Relaxed structures: F-43m ZnSe(110) on R-3m NaTlO2(10-14)

3 cells of ZnSe(110) on 3 of NaTlO2(10-14), with [1-1-2] along [20-2-1]; the film is strained by +3.0% and −3.7% in the plane and +0.7% along its normal. The learned potential PET-MAD placed the film on the substrate, for up to three pairs of terminations. DFT then relaxed up to 6 Å on each side of the interface, with the rest of the substrate held and the rest of the film rigid, and the same atoms of each slab alone.

The interface (30 Na, 60 O, 30 Se, 30 Tl and 30 Zn atoms), relaxed in r2SCAN+rVV10:
180
Lattice="0 6.6583 0 -10.0696 0 0 0 0 56" pbc="T T F"
Na -8.389 4.779 6.939
Na -5.032 4.779 6.939
Na -1.676 4.779 6.939
O -10.062 6.567 6.909
O -6.706 6.567 6.909
O -3.349 6.567 6.909
Tl -8.388 1.352 7.021
Tl -5.031 1.352 7.021
Tl -1.675 1.352 7.021
O -6.72 2.926 7.026
O -3.363 2.926 7.026
O -0.007 2.926 7.026
O -8.392 1.545 9.329
O -5.035 1.545 9.329
O -1.679 1.545 9.329
Tl -6.713 3.103 9.351
Tl -3.357 3.103 9.351
Tl 0 3.103 9.351
O -8.392 4.68 9.403
O -5.036 4.68 9.403
O -1.679 4.68 9.403
Na -6.714 6.441 9.368
Na -3.357 6.441 9.368
Na -0.001 6.441 9.368
Na -8.391 1.472 11.717
Na -5.035 1.472 11.717
Na -1.678 1.472 11.717
O -6.713 3.227 11.652
O -3.357 3.227 11.652
O 0 3.227 11.652
Tl -8.391 4.801 11.717
Tl -5.035 4.801 11.717
Tl -1.678 4.801 11.717
O -6.713 6.375 11.782
O -3.357 6.375 11.782
O 0 6.375 11.782
O -8.391 4.919 14.016
O -5.035 4.919 14.016
O -1.678 4.919 14.016
O -8.391 1.409 14.145
O -5.035 1.409 14.145
O -1.678 1.409 14.145
Na -6.713 3.164 14.08
Na -3.357 3.164 14.08
Na 0 3.164 14.08
Tl -6.713 6.493 14.08
Tl -3.357 6.493 14.08
Tl 0 6.493 14.08
Tl -8.391 1.527 16.444
Tl -5.035 1.527 16.444
Tl -1.678 1.527 16.444
Na -8.391 4.856 16.444
Na -5.035 4.856 16.444
Na -1.678 4.856 16.444
O -6.713 6.612 16.379
O -3.357 6.612 16.379
O 0 6.612 16.379
O -6.713 3.101 16.509
O -3.357 3.101 16.509
O 0 3.101 16.509
O -8.391 1.645 18.743
O -5.035 1.645 18.743
O -1.678 1.645 18.743
Tl -6.713 3.219 18.808
Tl -3.357 3.219 18.808
Tl 0 3.219 18.808
Na -6.713 6.548 18.808
Na -3.357 6.548 18.808
Na 0 6.548 18.808
O -8.391 4.793 18.872
O -5.035 4.793 18.872
O -1.678 4.793 18.872
O -6.713 3.337 21.106
O -3.357 3.337 21.106
O 0 3.337 21.106
Na -8.391 1.582 21.171
Na -5.035 1.582 21.171
Na -1.678 1.582 21.171
Tl -8.391 4.911 21.171
Tl -5.035 4.911 21.171
Tl -1.678 4.911 21.171
O -6.713 6.485 21.236
O -3.357 6.485 21.236
O 0 6.485 21.236
Na -6.713 3.274 23.535
Na -3.357 3.274 23.535
Na 0 3.274 23.535
O -8.391 5.029 23.47
O -5.035 5.029 23.47
O -1.678 5.029 23.47
Tl -6.713 6.603 23.535
Tl -3.357 6.603 23.535
Tl 0 6.603 23.535
O -8.391 1.519 23.6
O -5.035 1.519 23.6
O -1.678 1.519 23.6
O -10.05 0.066 25.831
O -3.392 0.055 25.841
Na -5.025 4.933 25.842
Na -1.705 4.943 25.848
O -6.684 0.087 25.852
Tl -5.042 1.634 25.866
Tl -1.669 1.64 25.873
Tl -8.398 1.679 25.91
O -3.394 3.145 25.973
O -6.686 3.175 25.98
Na -8.399 4.998 25.954
O -0.001 3.296 26.058
O -1.689 1.717 28.043
O -4.978 4.701 28.076
O -8.304 1.86 28.15
Na -6.704 0.021 28.26
Tl -3.434 3.162 28.343
Tl -0.001 3.314 28.37
Tl -6.724 3.455 28.351
Na -0.039 0.083 28.49
O -8.443 5.028 28.594
Na -3.372 6.406 28.557
O -5.183 1.793 28.83
O -1.835 4.535 29.094
Zn -8.298 5.254 30.683
Zn -5.066 1.271 30.793
Se -2.651 1.368 30.926
Se -5.952 5.635 30.885
Zn -1.844 3.731 30.962
Se -9.518 3.247 31.067
Se -9.393 6.611 32.689
Se -6.049 2.339 32.796
Zn -1.77 0.263 32.886
Zn -5.234 4.629 32.941
Se -2.772 4.699 32.934
Zn -8.469 2.146 32.988
Zn -5.168 1.277 34.83
Zn -1.816 3.509 34.845
Zn -8.581 5.678 34.812
Se -2.705 1.266 34.896
Se -9.423 3.397 34.859
Se -6.111 5.697 34.916
Se -9.419 0.11 36.866
Zn -1.822 0.146 36.865
Se -6.062 2.329 36.866
Zn -8.535 2.366 36.865
Se -2.706 4.549 36.866
Zn -5.179 4.585 36.865
Se -2.706 1.22 38.876
Zn -5.179 1.256 38.875
Se -9.419 3.439 38.876
Zn -1.822 3.475 38.875
Zn -8.535 5.695 38.875
Se -6.062 5.658 38.876
Se -9.419 0.11 40.886
Zn -1.822 0.146 40.885
Se -6.062 2.329 40.886
Zn -8.535 2.366 40.885
Se -2.706 4.549 40.886
Zn -5.179 4.585 40.885
Se -2.706 1.22 42.895
Zn -5.179 1.256 42.895
Se -9.419 3.439 42.895
Zn -1.822 3.475 42.895
Zn -8.535 5.695 42.895
Se -6.062 5.658 42.895
Se -9.405 0.099 44.92
Zn -1.808 0.141 44.877
Se -6.049 2.319 44.92
Zn -8.521 2.361 44.877
Se -2.692 4.538 44.92
Zn -5.164 4.58 44.877
Se -2.709 1.217 46.887
Se -9.422 3.436 46.887
Se -6.066 5.656 46.887
Zn -5.192 1.259 46.987
Zn -1.836 3.478 46.987
Zn -8.549 5.698 46.987
Zn -8.263 2.045 48.447
Zn -4.907 4.264 48.447
Zn -1.55 6.484 48.447
Se -9.329 0.013 49.074
Se -5.972 2.232 49.074
Se -2.615 4.452 49.074

The slab of R-3m NaTlO2(10-14) alone (30 Na, 60 O and 30 Tl atoms), relaxed in r2SCAN+rVV10:
120
Lattice="0 6.6583 0 -10.0696 0 0 0 0 34.56" pbc="T T F"
Na -8.389 4.779 6.596
Na -5.032 4.779 6.596
Na -1.676 4.779 6.596
O -10.062 6.567 6.566
O -6.706 6.567 6.566
O -3.349 6.567 6.566
Tl -8.388 1.352 6.677
Tl -5.031 1.352 6.677
Tl -1.675 1.352 6.677
O -6.72 2.926 6.683
O -3.363 2.926 6.683
O -0.007 2.926 6.683
O -8.392 1.545 8.986
O -5.035 1.545 8.986
O -1.679 1.545 8.986
Tl -6.713 3.103 9.007
Tl -3.357 3.103 9.007
Tl 0 3.103 9.007
Na -6.714 6.441 9.025
Na -3.357 6.441 9.025
Na -0.001 6.441 9.025
O -8.392 4.68 9.06
O -5.036 4.68 9.06
O -1.679 4.68 9.06
O -6.713 3.227 11.309
O -3.357 3.227 11.309
O 0 3.227 11.309
Na -8.391 1.472 11.373
Na -5.035 1.472 11.373
Na -1.678 1.472 11.373
Tl -8.391 4.801 11.373
Tl -5.035 4.801 11.373
Tl -1.678 4.801 11.373
O -6.713 6.375 11.438
O -3.357 6.375 11.438
O 0 6.375 11.438
Na -6.713 3.164 13.737
Na -3.357 3.164 13.737
Na 0 3.164 13.737
O -8.391 4.919 13.672
O -5.035 4.919 13.672
O -1.678 4.919 13.672
Tl -6.713 6.493 13.737
Tl -3.357 6.493 13.737
Tl 0 6.493 13.737
O -8.391 1.409 13.802
O -5.035 1.409 13.802
O -1.678 1.409 13.802
O -6.713 6.612 16.036
O -3.357 6.612 16.036
O 0 6.612 16.036
Tl -8.391 1.527 16.101
Tl -5.035 1.527 16.101
Tl -1.678 1.527 16.101
Na -8.391 4.856 16.101
Na -5.035 4.856 16.101
Na -1.678 4.856 16.101
O -6.713 3.101 16.165
O -3.357 3.101 16.165
O 0 3.101 16.165
O -8.391 1.645 18.399
O -5.035 1.645 18.399
O -1.678 1.645 18.399
Tl -6.713 3.219 18.464
Tl -3.357 3.219 18.464
Tl 0 3.219 18.464
O -8.391 4.793 18.529
O -5.035 4.793 18.529
O -1.678 4.793 18.529
Na -6.713 6.548 18.464
Na -3.357 6.548 18.464
Na 0 6.548 18.464
Na -8.391 1.582 20.828
Na -5.035 1.582 20.828
Na -1.678 1.582 20.828
O -6.713 3.337 20.763
O -3.357 3.337 20.763
O 0 3.337 20.763
Tl -8.391 4.911 20.828
Tl -5.035 4.911 20.828
Tl -1.678 4.911 20.828
O -6.713 6.485 20.893
O -3.357 6.485 20.893
O 0 6.485 20.893
O -8.391 5.029 23.127
O -5.035 5.029 23.127
O -1.678 5.029 23.127
Na -6.713 3.274 23.191
Na -3.357 3.274 23.191
Na 0 3.274 23.191
Tl -6.713 6.603 23.191
Tl -3.357 6.603 23.191
Tl 0 6.603 23.191
O -8.391 1.519 23.256
O -5.035 1.519 23.256
O -1.678 1.519 23.256
O -6.713 0.072 25.508
O -3.356 0.072 25.508
O 0.001 0.072 25.508
Na -8.391 4.962 25.538
Na -5.034 4.96 25.539
Na -1.678 4.96 25.538
Tl -8.391 1.642 25.558
Tl -5.034 1.642 25.558
Tl -1.678 1.642 25.559
O -6.712 3.195 25.592
O -3.356 3.195 25.592
O 0.001 3.195 25.592
O -8.391 1.818 27.882
O -5.035 1.817 27.882
O -1.678 1.817 27.883
Tl -6.712 3.39 27.887
Tl -3.356 3.389 27.887
Tl 0.001 3.389 27.887
O -8.39 4.831 27.993
O -5.033 4.83 27.993
O -1.677 4.83 27.993
Na -6.716 6.62 27.97
Na -3.359 6.62 27.97
Na -0.001 6.62 27.97

The strained slab of F-43m ZnSe(110) alone (30 Se and 30 Zn atoms), relaxed in r2SCAN+rVV10:
60
Lattice="0 6.6583 0 -10.0696 0 0 0 0 32" pbc="T T F"
Se -2.622 1.132 6.805
Se -9.336 3.352 6.807
Se -5.98 5.572 6.808
Zn -4.913 0.943 7.436
Zn -1.557 3.162 7.435
Zn -8.27 5.381 7.435
Zn -1.843 0.159 8.895
Zn -8.555 2.38 8.896
Zn -5.199 4.598 8.895
Se -9.43 0.117 8.996
Se -6.073 2.335 8.997
Se -2.717 4.555 8.996
Se -2.703 1.214 10.963
Zn -5.173 1.256 11.004
Se -9.416 3.435 10.963
Zn -1.817 3.476 11.004
Zn -8.53 5.695 11.004
Se -6.06 5.653 10.963
Se -9.431 0.116 12.986
Zn -1.834 0.153 12.986
Se -6.074 2.336 12.986
Zn -8.547 2.372 12.986
Zn -5.19 4.591 12.986
Se -2.718 4.555 12.986
Se -2.718 1.226 14.996
Zn -5.19 1.262 14.995
Se -9.431 3.445 14.996
Zn -1.834 3.482 14.995
Zn -8.547 5.701 14.995
Se -6.074 5.665 14.996
Se -9.431 0.116 17.006
Zn -1.834 0.153 17.005
Se -6.074 2.336 17.006
Zn -8.547 2.372 17.005
Zn -5.19 4.591 17.005
Se -2.718 4.555 17.006
Se -2.718 1.226 19.016
Zn -5.19 1.262 19.015
Se -9.431 3.445 19.016
Zn -1.834 3.482 19.015
Zn -8.547 5.701 19.015
Se -6.074 5.665 19.016
Se -9.417 0.106 21.041
Zn -1.82 0.147 20.997
Se -6.061 2.325 21.041
Zn -8.533 2.367 20.997
Se -2.704 4.545 21.041
Zn -5.176 4.586 20.997
Se -2.721 1.223 23.007
Se -9.434 3.442 23.007
Se -6.077 5.662 23.007
Zn -5.204 1.265 23.107
Zn -1.847 3.485 23.107
Zn -8.56 5.704 23.107
Zn -8.275 2.051 24.567
Zn -4.919 4.271 24.567
Zn -1.562 6.49 24.567
Se -9.34 0.019 25.195
Se -5.984 2.239 25.195
Se -2.627 4.458 25.195
